Relaxed structures from a DFT study of Al(CH3)I2 adsorbed on Mo(110)

They can include metastable forms and reference structures, such as a clean host or a free molecule. Learned potentials proposed many of the starting structures, and made any amorphous part.

A slab (AlCH3I2Mo64), relaxed in rev-vdW-DF2 with the first 32 atoms held:
71
Lattice="10.9074 0 0 -3.6358 10.2836 0 0 0 25" pbc="T T F"
Mo 0 0 6
Mo 2.727 0 6
Mo 5.454 0 6
Mo 8.181 0 6
Mo -0.909 2.571 6
Mo 1.818 2.571 6
Mo 4.545 2.571 6
Mo 7.272 2.571 6
Mo -1.818 5.142 6
Mo 0.909 5.142 6
Mo 3.636 5.142 6
Mo 6.363 5.142 6
Mo -2.727 7.713 6
Mo 0 7.713 6
Mo 2.727 7.713 6
Mo 5.454 7.713 6
Mo 0.909 1.285 8.226
Mo 3.636 1.285 8.226
Mo 6.363 1.285 8.226
Mo 9.089 1.285 8.226
Mo 0 3.856 8.226
Mo 2.727 3.856 8.226
Mo 5.454 3.856 8.226
Mo 8.181 3.856 8.226
Mo -0.909 6.427 8.226
Mo 1.818 6.427 8.226
Mo 4.545 6.427 8.226
Mo 7.272 6.427 8.226
Mo -1.818 8.998 8.226
Mo 0.909 8.998 8.226
Mo 3.636 8.998 8.226
Mo 6.363 8.998 8.226
Mo 7.266 2.584 10.439
Mo -1.802 5.158 10.434
Mo -0.014 7.712 10.441
Mo -0.912 10.265 10.448
Mo 8.176 0.001 10.471
Mo 10.905 0.001 10.464
Mo -0.901 2.573 10.456
Mo 1.826 2.568 10.467
Mo 4.552 2.57 10.49
Mo 0.912 5.144 10.455
Mo 3.651 5.133 10.472
Mo 6.371 5.147 10.452
Mo 2.718 7.713 10.47
Mo 5.455 7.71 10.457
Mo 8.176 7.713 10.464
Mo 1.804 10.278 10.464
Mo 0.893 1.278 12.594
Mo 3.597 1.312 12.643
Mo 9.099 1.297 12.631
Mo -0.005 3.833 12.621
Mo 2.639 3.923 12.633
Mo 8.194 3.896 12.573
Mo -0.927 6.415 12.58
Mo 1.814 6.426 12.59
Mo 4.548 6.418 12.596
Mo 7.247 6.426 12.617
Mo 3.733 8.918 12.644
Mo -1.803 8.986 12.611
Mo 0.855 9.044 12.623
Mo 6.367 9.008 12.613
Mo 6.386 1.228 12.657
Mo 5.509 3.802 12.715
Al 7.437 2.68 14.701
I 2.327 9.755 14.919
I 3.814 3.049 14.969
C 7.482 2.557 16.665
H 8.158 1.748 16.983
H 6.489 2.363 17.097
H 7.861 3.5 17.088

A slab (AlCH3I2Mo64), relaxed in rev-vdW-DF2 with the first 32 atoms held:
71
Lattice="10.9074 0 0 -3.6358 10.2836 0 0 0 25" pbc="T T F"
Mo 0 0 6
Mo 2.727 0 6
Mo 5.454 0 6
Mo 8.181 0 6
Mo -0.909 2.571 6
Mo 1.818 2.571 6
Mo 4.545 2.571 6
Mo 7.272 2.571 6
Mo -1.818 5.142 6
Mo 0.909 5.142 6
Mo 3.636 5.142 6
Mo 6.363 5.142 6
Mo -2.727 7.713 6
Mo 0 7.713 6
Mo 2.727 7.713 6
Mo 5.454 7.713 6
Mo 0.909 1.285 8.226
Mo 3.636 1.285 8.226
Mo 6.363 1.285 8.226
Mo 9.089 1.285 8.226
Mo 0 3.856 8.226
Mo 2.727 3.856 8.226
Mo 5.454 3.856 8.226
Mo 8.181 3.856 8.226
Mo -0.909 6.427 8.226
Mo 1.818 6.427 8.226
Mo 4.545 6.427 8.226
Mo 7.272 6.427 8.226
Mo -1.818 8.998 8.226
Mo 0.909 8.998 8.226
Mo 3.636 8.998 8.226
Mo 6.363 8.998 8.226
Mo 0.016 0.009 10.448
Mo 2.723 0.014 10.441
Mo 4.535 2.551 10.434
Mo 6.349 5.142 10.439
Mo 1.816 2.575 10.464
Mo 7.272 2.563 10.456
Mo 9.997 2.573 10.464
Mo -1.82 5.146 10.471
Mo 0.912 5.142 10.457
Mo 3.634 5.132 10.452
Mo -2.726 7.728 10.464
Mo -0.003 7.721 10.47
Mo 2.74 7.701 10.472
Mo 5.457 7.707 10.49
Mo 1.816 10.28 10.455
Mo 4.55 10.277 10.467
Mo 0.926 1.276 12.611
Mo 3.641 1.307 12.58
Mo 6.384 1.298 12.621
Mo 9.091 1.303 12.594
Mo -0.007 3.849 12.613
Mo 5.421 3.83 12.573
Mo 8.173 3.843 12.631
Mo 2.72 3.88 12.617
Mo -0.801 6.363 12.644
Mo 1.828 6.428 12.596
Mo -1.879 9.033 12.622
Mo 0.909 9.003 12.59
Mo 6.324 9.026 12.643
Mo 3.544 9.059 12.633
Mo 4.615 6.393 12.715
Mo 7.333 6.424 12.657
Al 6.315 4.951 14.701
I -2.058 7.409 14.919
I 4.76 8.242 14.969
C 6.443 4.949 16.665
H 7.421 4.557 16.985
H 5.663 4.297 17.087
H 6.318 5.953 17.096

A slab (AlCH3I2Mo64), relaxed in rev-vdW-DF2 with the first 32 atoms held:
71
Lattice="10.9074 0 0 -3.6358 10.2836 0 0 0 25" pbc="T T F"
Mo 0 0 6
Mo 2.727 0 6
Mo 5.454 0 6
Mo 8.181 0 6
Mo -0.909 2.571 6
Mo 1.818 2.571 6
Mo 4.545 2.571 6
Mo 7.272 2.571 6
Mo -1.818 5.142 6
Mo 0.909 5.142 6
Mo 3.636 5.142 6
Mo 6.363 5.142 6
Mo -2.727 7.713 6
Mo 0 7.713 6
Mo 2.727 7.713 6
Mo 5.454 7.713 6
Mo 0.909 1.285 8.226
Mo 3.636 1.285 8.226
Mo 6.363 1.285 8.226
Mo 9.089 1.285 8.226
Mo 0 3.856 8.226
Mo 2.727 3.856 8.226
Mo 5.454 3.856 8.226
Mo 8.181 3.856 8.226
Mo -0.909 6.427 8.226
Mo 1.818 6.427 8.226
Mo 4.545 6.427 8.226
Mo 7.272 6.427 8.226
Mo -1.818 8.998 8.226
Mo 0.909 8.998 8.226
Mo 3.636 8.998 8.226
Mo 6.363 8.998 8.226
Mo 0.015 0.007 10.447
Mo 4.536 2.558 10.43
Mo 7.262 2.561 10.449
Mo 3.63 5.129 10.449
Mo -2.714 7.731 10.44
Mo 0.002 7.729 10.447
Mo 2.728 0.001 10.452
Mo 5.453 0 10.454
Mo 1.818 2.571 10.454
Mo 9.987 2.576 10.485
Mo -1.812 5.139 10.479
Mo 0.904 5.147 10.481
Mo 6.362 5.142 10.452
Mo 2.736 7.703 10.485
Mo 5.449 7.717 10.479
Mo 4.552 10.281 10.481
Mo 0.925 1.268 12.609
Mo 3.644 1.298 12.573
Mo 6.38 1.294 12.625
Mo 9.088 1.291 12.578
Mo 0.102 3.782 12.63
Mo 5.435 3.83 12.575
Mo 2.729 3.875 12.625
Mo 1.823 6.427 12.578
Mo 7.294 6.459 12.584
Mo -1.833 8.977 12.604
Mo 0.887 9.008 12.609
Mo 3.532 9.069 12.63
Mo 8.14 3.896 12.709
Mo -0.948 6.442 12.655
Mo 4.596 6.402 12.709
Mo 6.39 8.966 12.655
Al 6.29 5.04 14.687
I -1.051 4.725 14.952
I 4.805 8.298 14.953
C 6.395 5.192 16.648
H 7.008 6.055 16.952
H 6.842 4.285 17.082
H 5.39 5.317 17.079

A slab (AlCH3I2Mo64), relaxed in rev-vdW-DF2 with the first 32 atoms held:
71
Lattice="10.9074 0 0 -3.6358 10.2836 0 0 0 25" pbc="T T F"
Mo 0 0 6
Mo 2.727 0 6
Mo 5.454 0 6
Mo 8.181 0 6
Mo -0.909 2.571 6
Mo 1.818 2.571 6
Mo 4.545 2.571 6
Mo 7.272 2.571 6
Mo -1.818 5.142 6
Mo 0.909 5.142 6
Mo 3.636 5.142 6
Mo 6.363 5.142 6
Mo -2.727 7.713 6
Mo 0 7.713 6
Mo 2.727 7.713 6
Mo 5.454 7.713 6
Mo 0.909 1.285 8.226
Mo 3.636 1.285 8.226
Mo 6.363 1.285 8.226
Mo 9.089 1.285 8.226
Mo 0 3.856 8.226
Mo 2.727 3.856 8.226
Mo 5.454 3.856 8.226
Mo 8.181 3.856 8.226
Mo -0.909 6.427 8.226
Mo 1.818 6.427 8.226
Mo 4.545 6.427 8.226
Mo 7.272 6.427 8.226
Mo -1.818 8.998 8.226
Mo 0.909 8.998 8.226
Mo 3.636 8.998 8.226
Mo 6.363 8.998 8.226
Mo 1.838 2.579 10.449
Mo 0.89 5.128 10.441
Mo 9.088 5.14 10.449
Mo -2.722 7.722 10.444
Mo 0.003 0.007 10.465
Mo 2.734 0.003 10.465
Mo 8.196 0.011 10.456
Mo -0.905 2.568 10.478
Mo 4.545 2.572 10.453
Mo 7.274 2.567 10.454
Mo 3.622 5.147 10.475
Mo 6.35 5.133 10.45
Mo 0.001 7.709 10.46
Mo 2.731 7.715 10.469
Mo 5.442 7.701 10.47
Mo 1.82 10.283 10.464
Mo 0.95 1.268 12.617
Mo 3.63 1.282 12.62
Mo 6.347 1.282 12.607
Mo 9.004 1.354 12.644
Mo 2.741 3.848 12.591
Mo -0.006 3.866 12.582
Mo 5.462 3.857 12.601
Mo 8.184 3.854 12.62
Mo -0.914 6.424 12.622
Mo 1.782 6.422 12.603
Mo 7.315 6.391 12.596
Mo -1.758 8.936 12.614
Mo 0.858 9.035 12.63
Mo 3.603 9.023 12.614
Mo 6.401 9.035 12.639
Mo 4.588 6.391 12.685
Al 6.273 7.324 14.793
I 10.389 0.486 14.916
I 3.031 7.388 14.93
C 6.322 7.437 16.755
H 7.345 7.677 17.085
H 6.038 6.471 17.2
H 5.646 8.209 17.153

A slab (AlCH3I2Mo64), relaxed in rev-vdW-DF2 with the first 32 atoms held:
71
Lattice="10.9074 0 0 -3.6358 10.2836 0 0 0 25" pbc="T T F"
Mo 0 0 6
Mo 2.727 0 6
Mo 5.454 0 6
Mo 8.181 0 6
Mo -0.909 2.571 6
Mo 1.818 2.571 6
Mo 4.545 2.571 6
Mo 7.272 2.571 6
Mo -1.818 5.142 6
Mo 0.909 5.142 6
Mo 3.636 5.142 6
Mo 6.363 5.142 6
Mo -2.727 7.713 6
Mo 0 7.713 6
Mo 2.727 7.713 6
Mo 5.454 7.713 6
Mo 0.909 1.285 8.226
Mo 3.636 1.285 8.226
Mo 6.363 1.285 8.226
Mo 9.089 1.285 8.226
Mo 0 3.856 8.226
Mo 2.727 3.856 8.226
Mo 5.454 3.856 8.226
Mo 8.181 3.856 8.226
Mo -0.909 6.427 8.226
Mo 1.818 6.427 8.226
Mo 4.545 6.427 8.226
Mo 7.272 6.427 8.226
Mo -1.818 8.998 8.226
Mo 0.909 8.998 8.226
Mo 3.636 8.998 8.226
Mo 6.363 8.998 8.226
Mo 0.009 0.019 10.43
Mo 5.461 0.011 10.442
Mo 7.264 2.555 10.434
Mo 3.616 5.129 10.428
Mo 9.073 5.144 10.446
Mo 2.732 0 10.467
Mo -0.905 2.566 10.465
Mo 1.813 2.578 10.465
Mo 4.544 2.572 10.465
Mo 6.349 5.15 10.471
Mo 0.903 5.151 10.476
Mo 0.006 7.718 10.458
Mo 2.729 7.714 10.481
Mo 5.462 7.704 10.468
Mo 8.177 7.713 10.48
Mo 4.552 10.275 10.471
Mo 0.909 1.299 12.607
Mo 3.643 1.279 12.605
Mo 6.378 1.301 12.592
Mo 9.113 1.291 12.617
Mo -0.02 3.845 12.64
Mo 2.708 3.846 12.61
Mo 8.152 3.818 12.584
Mo 5.439 3.861 12.597
Mo 1.92 6.36 12.64
Mo 4.536 6.42 12.621
Mo 0.881 9.024 12.621
Mo 6.368 9.02 12.617
Mo -1.875 9.057 12.6
Mo 3.591 9.054 12.606
Mo 7.354 6.371 12.727
Mo -0.902 6.467 12.675
Al 8.988 5.041 14.71
I 0.642 7.421 14.916
I 5.837 7.455 14.914
C 9.069 5.026 16.677
H -0.835 4.739 17.029
H 8.348 4.299 17.079
H -2.078 6.016 17.096

A slab (AlCH3I2Mo64), relaxed in rev-vdW-DF2 with the first 32 atoms held:
71
Lattice="10.9074 0 0 -3.6358 10.2836 0 0 0 25" pbc="T T F"
Mo 0 0 6
Mo 2.727 0 6
Mo 5.454 0 6
Mo 8.181 0 6
Mo -0.909 2.571 6
Mo 1.818 2.571 6
Mo 4.545 2.571 6
Mo 7.272 2.571 6
Mo -1.818 5.142 6
Mo 0.909 5.142 6
Mo 3.636 5.142 6
Mo 6.363 5.142 6
Mo -2.727 7.713 6
Mo 0 7.713 6
Mo 2.727 7.713 6
Mo 5.454 7.713 6
Mo 0.909 1.285 8.226
Mo 3.636 1.285 8.226
Mo 6.363 1.285 8.226
Mo 9.089 1.285 8.226
Mo 0 3.856 8.226
Mo 2.727 3.856 8.226
Mo 5.454 3.856 8.226
Mo 8.181 3.856 8.226
Mo -0.909 6.427 8.226
Mo 1.818 6.427 8.226
Mo 4.545 6.427 8.226
Mo 7.272 6.427 8.226
Mo -1.818 8.998 8.226
Mo 0.909 8.998 8.226
Mo 3.636 8.998 8.226
Mo 6.363 8.998 8.226
Mo 10.898 0.007 10.434
Mo 7.28 2.565 10.449
Mo -1.816 5.14 10.448
Mo 3.622 5.152 10.425
Mo 1.82 10.282 10.448
Mo 2.719 0.003 10.482
Mo -0.901 2.573 10.461
Mo 1.828 2.578 10.462
Mo 4.543 2.576 10.478
Mo 0.913 5.145 10.459
Mo 6.357 5.141 10.478
Mo -0.004 7.716 10.456
Mo 2.726 7.708 10.459
Mo 5.45 7.7 10.462
Mo 8.175 7.72 10.482
Mo 4.545 10.276 10.46
Mo 3.739 1.22 12.644
Mo 6.386 1.287 12.618
Mo 9.086 1.288 12.638
Mo 5.47 3.845 12.574
Mo 8.187 3.834 12.618
Mo -0.075 3.902 12.606
Mo 2.686 3.885 12.601
Mo -0.904 6.439 12.609
Mo 1.832 6.418 12.614
Mo 7.367 6.352 12.645
Mo 4.504 6.456 12.601
Mo -1.822 9.001 12.626
Mo 0.899 8.989 12.609
Mo 3.568 9.054 12.606
Mo 0.92 1.323 12.655
Mo 6.331 8.975 12.654
Al 10.632 0.195 14.717
I 2.457 2.276 14.905
I 5.944 7.209 14.905
C 10.699 0.141 16.684
H -3.015 9.791 17.036
H -0.068 1.15 17.1
H 6.126 10.018 17.094

A slab (AlCH3I2Mo64), relaxed in rev-vdW-DF2 with the first 32 atoms held:
71
Lattice="10.9074 0 0 -3.6358 10.2836 0 0 0 25" pbc="T T F"
Mo 0 0 6
Mo 2.727 0 6
Mo 5.454 0 6
Mo 8.181 0 6
Mo -0.909 2.571 6
Mo 1.818 2.571 6
Mo 4.545 2.571 6
Mo 7.272 2.571 6
Mo -1.818 5.142 6
Mo 0.909 5.142 6
Mo 3.636 5.142 6
Mo 6.363 5.142 6
Mo -2.727 7.713 6
Mo 0 7.713 6
Mo 2.727 7.713 6
Mo 5.454 7.713 6
Mo 0.909 1.285 8.226
Mo 3.636 1.285 8.226
Mo 6.363 1.285 8.226
Mo 9.089 1.285 8.226
Mo 0 3.856 8.226
Mo 2.727 3.856 8.226
Mo 5.454 3.856 8.226
Mo 8.181 3.856 8.226
Mo -0.909 6.427 8.226
Mo 1.818 6.427 8.226
Mo 4.545 6.427 8.226
Mo 7.272 6.427 8.226
Mo -1.818 8.998 8.226
Mo 0.909 8.998 8.226
Mo 3.636 8.998 8.226
Mo 6.363 8.998 8.226
Mo 2.736 0.021 10.442
Mo 1.796 2.56 10.433
Mo 0 0 10.462
Mo -0.911 2.576 10.451
Mo 4.532 2.572 10.47
Mo 7.263 2.565 10.459
Mo 0.907 5.141 10.461
Mo 3.639 5.142 10.462
Mo 6.342 5.135 10.468
Mo -1.816 5.158 10.461
Mo -2.718 7.715 10.46
Mo 0.005 7.714 10.479
Mo 2.731 7.705 10.467
Mo 5.471 7.721 10.453
Mo 1.818 10.28 10.459
Mo 4.549 10.277 10.458
Mo 0.906 1.276 12.594
Mo 3.645 1.281 12.585
Mo 6.372 1.276 12.608
Mo 9.1 1.265 12.621
Mo 2.686 3.849 12.584
Mo 8.206 3.79 12.59
Mo -0.026 3.851 12.619
Mo 1.779 6.469 12.635
Mo 4.553 6.456 12.642
Mo 0.934 8.998 12.604
Mo 3.633 8.996 12.611
Mo 6.299 9.046 12.623
Mo -1.844 9.05 12.592
Mo 5.47 3.813 12.676
Mo -0.826 6.37 12.664
Mo 7.272 6.481 12.651
Al 7 4.717 14.769
I 3.855 4.832 14.929
I -2.158 7.535 14.914
C 7.108 4.775 16.733
H 8.163 4.794 17.051
H 6.642 3.875 17.163
H 6.607 5.659 17.156
